Relaxed surfaces of ZnGeNi2 (Fm-3m)

Miller indices refer to the conventional cell with roughly a = 5.7 Å. A slab's termination, or an adsorbate's site, needn't be the most stable one. Unless it was free, the lattice is the bulk crystal's, which may come from another functional.

A (110) slab (5 Ge, 10 Ni and 5 Zn atoms), relaxed in RPBE:
20
Lattice="4.1524 0 0 0 5.8723 0 0 0 22.2847" pbc="T T F"
Zn 0 0 6.749
Ge 0 2.936 6.917
Ni 2.076 1.528 7.107
Ni 2.076 4.344 7.107
Ge 2.076 0 8.997
Ni 0 1.467 9.1
Zn 2.076 2.936 9.121
Ni 0 4.406 9.1
Zn 0 0 11.142
Ni 2.076 1.43 11.142
Ge 0 2.936 11.142
Ni 2.076 4.442 11.142
Ni 0 1.467 13.185
Zn 2.076 2.936 13.164
Ni 0 4.406 13.185
Ge 2.076 0 13.287
Ni 2.076 1.528 15.178
Ni 2.076 4.344 15.178
Ge 0 2.936 15.368
Zn 0 0 15.536

A (110) slab with H added as an adsorbate (10 Ge, 1 H, 20 Ni and 10 Zn atoms), relaxed in RPBE with the first 24 atoms held:
41
Lattice="4.1524 5.8723 0 -4.1524 5.8723 0 0 0 22.2847" pbc="T T F"
Zn 0 0 5.499
Zn 0 5.872 5.499
Ge 0 2.936 5.667
Ge 0 8.808 5.667
Ni -2.076 4.344 5.857
Ni 2.076 4.344 5.857
Ni -2.076 7.401 5.857
Ni 2.076 7.401 5.857
Ge -2.076 5.872 7.747
Ge 2.076 5.872 7.747
Ni 0 1.467 7.85
Ni 0 4.406 7.85
Ni 0 7.339 7.85
Ni 0 10.278 7.85
Zn -2.076 2.936 7.871
Zn 2.076 2.936 7.871
Zn 0 0 9.892
Ge 0 2.936 9.892
Ni -2.076 4.442 9.892
Ni 2.076 4.442 9.892
Zn 0 5.872 9.892
Ni -2.076 7.302 9.892
Ni 2.076 7.302 9.892
Ge 0 8.808 9.892
Zn -2.084 2.994 11.927
Zn -2.084 8.75 11.927
Ni -0.035 1.458 11.962
Ni 0.019 4.414 11.955
Ge -2.084 5.872 11.952
Ni 0.019 7.331 11.955
Ni -0.035 10.287 11.962
Ge 2.065 5.872 12.077
Ni 2.059 4.216 13.935
Ni 2.059 7.529 13.935
Ni -2.101 4.504 13.976
Ni -2.101 7.24 13.976
Ge -0.012 2.933 14.141
Ge -0.012 8.812 14.141
Zn 0.119 5.872 14.268
Zn 4.006 5.872 14.263
H -1.88 5.872 14.94

A (110) slab with CH3 added as an adsorbate (1 C, 10 Ge, 3 H, 20 Ni and 10 Zn atoms), relaxed in RPBE with the first 24 atoms held:
44
Lattice="4.1524 5.8723 0 -4.1524 5.8723 0 0 0 22.2847" pbc="T T F"
Zn 0 0 5.499
Zn 0 5.872 5.499
Ge 0 2.936 5.667
Ge 0 8.808 5.667
Ni -2.076 4.344 5.857
Ni 2.076 4.344 5.857
Ni -2.076 7.401 5.857
Ni 2.076 7.401 5.857
Ge -2.076 5.872 7.747
Ge 2.076 5.872 7.747
Ni 0 1.467 7.85
Ni 0 4.406 7.85
Ni 0 7.339 7.85
Ni 0 10.278 7.85
Zn -2.076 2.936 7.871
Zn 2.076 2.936 7.871
Zn 0 0 9.892
Ge 0 2.936 9.892
Ni -2.076 4.442 9.892
Ni 2.076 4.442 9.892
Zn 0 5.872 9.892
Ni -2.076 7.302 9.892
Ni 2.076 7.302 9.892
Ge 0 8.808 9.892
Zn -2.07 2.948 11.886
Ni 0.024 4.405 11.927
Ni -0.016 10.278 11.926
Ni 0.015 1.462 11.971
Ge -2.071 5.896 12.03
Ge 2.081 5.878 12.024
Ni 0.003 7.336 11.959
Zn -2.071 8.743 11.994
Ni -2.082 4.362 13.882
Ni 2.07 4.358 13.918
Ni 2.071 7.45 13.903
Ge -0.01 2.956 14.093
Ge 0.001 8.832 14.086
Zn 0.057 5.868 14.243
Zn 4.083 5.872 14.245
Ni -2.075 7.247 14.238
C -1.971 6.959 16.238
H -2.505 6.072 16.598
H -0.935 6.905 16.6
H -2.438 7.864 16.647

A (110) slab with CH3 added as an adsorbate (1 C, 10 Ge, 3 H, 20 Ni and 10 Zn atoms), relaxed in RPBE with the first 24 atoms held:
44
Lattice="4.1524 5.8723 0 -4.1524 5.8723 0 0 0 22.2847" pbc="T T F"
Zn 0 0 5.499
Zn 0 5.872 5.499
Ge 0 2.936 5.667
Ge 0 8.808 5.667
Ni -2.076 4.344 5.857
Ni 2.076 4.344 5.857
Ni -2.076 7.401 5.857
Ni 2.076 7.401 5.857
Ge -2.076 5.872 7.747
Ge 2.076 5.872 7.747
Ni 0 1.467 7.85
Ni 0 4.406 7.85
Ni 0 7.339 7.85
Ni 0 10.278 7.85
Zn -2.076 2.936 7.871
Zn 2.076 2.936 7.871
Zn 0 0 9.892
Ge 0 2.936 9.892
Ni -2.076 4.442 9.892
Ni 2.076 4.442 9.892
Zn 0 5.872 9.892
Ni -2.076 7.302 9.892
Ni 2.076 7.302 9.892
Ge 0 8.808 9.892
Zn -2.077 2.938 11.865
Zn 2.075 2.934 11.865
Ni 0.001 4.365 11.886
Ni 0.001 7.38 11.886
Ge -2.056 5.872 12.039
Ge 2.053 5.872 12.045
Ni -0.002 1.353 12.147
Ni -0.002 10.392 12.147
Ni -2.034 4.298 13.876
Ni 2.031 4.288 13.878
Ni -2.034 7.446 13.876
Ni 2.031 7.456 13.878
Ge -0.004 2.959 14.106
Ge -0.004 8.786 14.106
Zn -0.001 5.872 14.191
Zn 4.146 5.872 14.589
C 4.151 5.872 16.619
H 0.519 0.898 16.971
H 3.116 5.872 16.981
H 0.519 10.847 16.971

A (110) slab with CH3 added as an adsorbate (1 C, 10 Ge, 3 H, 20 Ni and 10 Zn atoms), relaxed in RPBE with the first 24 atoms held:
44
Lattice="4.1524 5.8723 0 -4.1524 5.8723 0 0 0 22.2847" pbc="T T F"
Zn 0 0 5.499
Zn 0 5.872 5.499
Ge 0 2.936 5.667
Ge 0 8.808 5.667
Ni -2.076 4.344 5.857
Ni 2.076 4.344 5.857
Ni -2.076 7.401 5.857
Ni 2.076 7.401 5.857
Ge -2.076 5.872 7.747
Ge 2.076 5.872 7.747
Ni 0 1.467 7.85
Ni 0 4.406 7.85
Ni 0 7.339 7.85
Ni 0 10.278 7.85
Zn -2.076 2.936 7.871
Zn 2.076 2.936 7.871
Zn 0 0 9.892
Ge 0 2.936 9.892
Ni -2.076 4.442 9.892
Ni 2.076 4.442 9.892
Zn 0 5.872 9.892
Ni -2.076 7.302 9.892
Ni 2.076 7.302 9.892
Ge 0 8.808 9.892
Ni 0 1.485 11.931
Ni 0 4.388 11.931
Ni 0.001 7.319 11.94
Zn -2.067 8.808 11.891
Zn 2.068 8.808 11.893
Ni 0.001 10.298 11.94
Ge -2.077 5.873 12.028
Ge 2.076 5.872 12.028
Ni -2.054 4.304 13.894
Ni 2.048 4.302 13.892
Ni -2.104 7.443 13.892
Ni 2.098 7.441 13.894
Ge -0.003 8.808 14.134
Zn -0.005 5.877 14.211
Zn 4.148 5.868 14.211
Ge -0.005 2.936 14.62
C 0.009 2.936 16.669
H 0.538 2.039 17.013
H -1.023 2.936 17.037
H 0.538 3.833 17.013

A (110) slab (10 Ge, 20 Ni and 10 Zn atoms), relaxed in RPBE with the first 24 atoms held:
40
Lattice="4.1524 5.8723 0 -4.1524 5.8723 0 0 0 22.2847" pbc="T T F"
Zn 0 0 5.499
Zn 0 5.872 5.499
Ge 0 2.936 5.667
Ge 0 8.808 5.667
Ni -2.076 4.344 5.857
Ni 2.076 4.344 5.857
Ni -2.076 7.401 5.857
Ni 2.076 7.401 5.857
Ge -2.076 5.872 7.747
Ge 2.076 5.872 7.747
Ni 0 1.467 7.85
Ni 0 4.406 7.85
Ni 0 7.339 7.85
Ni 0 10.278 7.85
Zn -2.076 2.936 7.871
Zn 2.076 2.936 7.871
Zn 0 0 9.892
Ge 0 2.936 9.892
Ni -2.076 4.442 9.892
Ni 2.076 4.442 9.892
Zn 0 5.872 9.892
Ni -2.076 7.302 9.892
Ni 2.076 7.302 9.892
Ge 0 8.808 9.892
Ni 0.011 1.478 11.938
Zn -2.07 2.936 11.91
Ni 0.011 4.394 11.938
Ni 0.011 7.34 11.937
Zn -2.062 8.808 11.91
Ni 0.011 10.277 11.937
Ge -2.066 5.872 12.033
Ge 2.086 5.872 12.033
Ni -2.053 4.344 13.92
Ni 2.1 4.344 13.92
Ni -2.053 7.401 13.92
Ni 2.1 7.401 13.92
Ge 0.023 2.936 14.131
Ge 0.023 8.808 14.134
Zn -4.129 5.873 14.276
Zn 0.023 5.872 14.276
